Relaxed structures: SrCd2PAs

The amount of Ag in SrCd2PAs was varied, by putting it in place of one Cd atom in cells of 30, 20 and 10 atoms. In each cell the atoms and the lattice relaxed.

SrCd2PAs (P4mm), relaxed in PBEsol:
{"group": "P4mm", "cell": {"a": 4.369, "c": 7.082}, "sites": [["As", "1a", 0, 0, 0.8337], ["Cd", "2c", 0, 0.5, 0.5653], ["P", "1b", 0.5, 0.5, 0.3759], ["Sr", "1b", 0.5, 0.5, 0.96]]}

Ag substituting for Cd in SrCd2PAs (P4mm), 8.33% Ag, relaxed in PBEsol:
30
Lattice="-4.3477 -4.3418 -7.0982 4.3477 4.3418 -7.0982 8.695 -4.3414 0" pbc="T T T"
P 2.128 -2.156 -11.533
P 6.597 -2.173 -11.517
Cd 4.366 -2.106 -10.302
Cd 2.216 -4.335 -10.198
Cd 6.611 -4.315 -10.169
Cd 2.037 0.023 -10.175
Cd 6.658 -0.023 -10.175
Cd -0.02 -2.215 -10.133
Ag 8.695 -2.171 -10.047
As 0 -4.342 -8.265
As 4.359 -4.333 -8.326
As 4.348 0 -8.345
As -0.005 -0.043 -8.208
As 8.7 0.043 -8.208
Sr 2.21 -2.169 -7.385
Sr 6.521 -2.163 -7.408
Sr 2.174 2.163 -7.408
Sr 6.486 2.17 -7.385
Sr 2.2 -6.505 -7.345
Sr 6.494 -6.52 -7.345
P 6.445 -6.51 -4.419
P 2.22 -2.186 -4.435
P 6.51 -2.186 -4.439
P 10.881 -2.155 -4.439
Cd -0.019 -2.235 -3.203
Cd 6.431 -4.368 -3.071
Cd 8.695 -2.171 -3.111
Cd 2.132 -0.007 -3.1
Cd 4.368 -2.126 -3.035
As 8.683 -4.349 -1.227

Ag substituting for Cd in SrCd2PAs (P4mm), 8.33% Ag, relaxed in r2SCAN:
30
Lattice="-4.4045 -4.3952 -7.1736 4.4045 4.3952 -7.1736 8.8101 -4.3963 0" pbc="T T T"
P 2.153 -2.18 -11.637
P 6.647 -2.202 -11.629
Cd 4.413 -2.083 -10.405
Cd 2.279 -4.384 -10.316
Cd 6.703 -4.366 -10.285
Cd -0.028 -2.275 -10.251
Cd 2.011 0.028 -10.299
Cd 6.799 -0.028 -10.299
Ag 8.81 -2.199 -10.191
As 0 -4.396 -8.374
As 4.418 -4.388 -8.43
As 4.405 0 -8.439
As -0.011 -0.054 -8.313
As 8.821 0.053 -8.313
Sr 6.613 -2.189 -7.469
Sr 2.197 2.188 -7.469
Sr 2.234 -6.581 -7.405
Sr 6.577 -6.606 -7.405
Sr 2.238 -2.197 -7.44
Sr 6.572 2.196 -7.44
P 6.568 -6.59 -4.455
P 2.252 -2.216 -4.464
P 6.599 -2.212 -4.471
P 11.02 -2.185 -4.471
Cd -0.008 -2.313 -3.231
Cd 6.513 -4.426 -3.111
Cd 8.81 -2.199 -3.147
Cd 4.433 -2.121 -3.077
Cd 2.126 -0.012 -3.143
As 8.798 -4.404 -1.256

Ag substituting for Cd in SrCd2PAs (P4mm), 12.5% Ag, relaxed in PBEsol:
{"group": "Imm2", "cell": {"a": 8.601, "b": 8.713, "c": 14.23}, "sites": [["Ag", "2b", 0, 0.5, 0.7056], ["As", "4d", 0, 0.2479, 0.0882], ["As", "4d", 0, 0.2488, 0.5793], ["Cd", "2a", 0, 0, 0.2273], ["Cd", "2a", 0, 0, 0.7122], ["Cd", "2b", 0, 0.5, 0.2195], ["Cd", "8e", 0.2407, 0.2533, 0.718], ["P", "4c", 0.2376, 0.5, 0.8128], ["P", "4c", 0.2471, 0, 0.8119], ["Sr", "4c", 0.2475, 0.5, 0.0189], ["Sr", "4c", 0.248, 0, 0.0204]]}

Ag substituting for Cd in SrCd2PAs (P4mm), 12.5% Ag, relaxed in r2SCAN:
{"group": "Imm2", "cell": {"a": 8.712, "b": 8.816, "c": 14.391}, "sites": [["Ag", "2a", 0, 0, 0.7074], ["As", "4d", 0, 0.2521, 0.0893], ["As", "4d", 0, 0.2521, 0.5808], ["Cd", "2a", 0, 0, 0.2198], ["Cd", "2b", 0, 0.5, 0.226], ["Cd", "2b", 0, 0.5, 0.7131], ["Cd", "8e", 0.2398, 0.2463, 0.7186], ["P", "4c", 0.2406, 0, 0.8122], ["P", "4c", 0.2475, 0.5, 0.8107], ["Sr", "4c", 0.2474, 0, 0.0177], ["Sr", "4c", 0.2485, 0.5, 0.0187]]}

Ag substituting for Cd in SrCd2PAs (P4mm), 25% Ag, relaxed in PBEsol:
10
Lattice="-4.2344 4.3438 0 -4.2344 -4.3438 0 4.2344 0 7.1596" pbc="T T T"
P -2.21 -2.172 2.68
P -2.024 2.172 2.68
Cd 0 -2.172 3.988
Cd -2.117 0 4.026
Cd 2.117 0 4.026
Ag 0 2.172 4.196
As -4.234 0.028 5.942
As 0 -0.028 5.942
Sr -2.125 -2.172 6.887
Sr -2.109 2.172 6.887

Ag substituting for Cd in SrCd2PAs (P4mm), 25% Ag, relaxed in r2SCAN:
10
Lattice="-4.2845 4.401 0 -4.2845 -4.401 0 4.2845 0 7.2419" pbc="T T T"
P -2.211 -2.201 2.721
P -2.074 2.201 2.721
Cd 0 -2.201 4.054
Cd -2.142 0 4.06
Cd 2.142 0 4.06
Ag 0 2.201 4.223
As -4.285 0.033 5.996
As 0 -0.033 5.996
Sr -2.154 -2.201 6.984
Sr -2.13 2.201 6.984
